Relaxed crystal structures

Mg2NiSi (P63/mmc), relaxed in PBE:
{"group": "P6_3/mmc", "cell": {"a": 4.047, "c": 9.792}, "sites": [["Mg", "4f", "1/3", "2/3", 0.6007], ["Ni", "2b", 0, 0, 0.25], ["Si", "2c", "1/3", "2/3", 0.25]]}

Mg2NiSi (P63/mmc), relaxed in PBE:
{"group": "P6_3/mmc", "cell": {"a": 4.125, "c": 8.677}, "sites": [["Mg", "4f", "1/3", "2/3", 0.5876], ["Si", "2b", 0, 0, 0.25], ["Ni", "2c", "1/3", "2/3", 0.25]]}

CaNiSi (Pnma), relaxed in PBE:
{"group": "Pnma", "cell": {"a": 7.019, "b": 4.279, "c": 6.897}, "sites": [["Ca", "4c", -0.012, 0.25, 0.1832], ["Ni", "4c", 0.1646, 0.25, 0.5847], ["Si", "4c", 0.8202, 0.25, 0.5952]]}
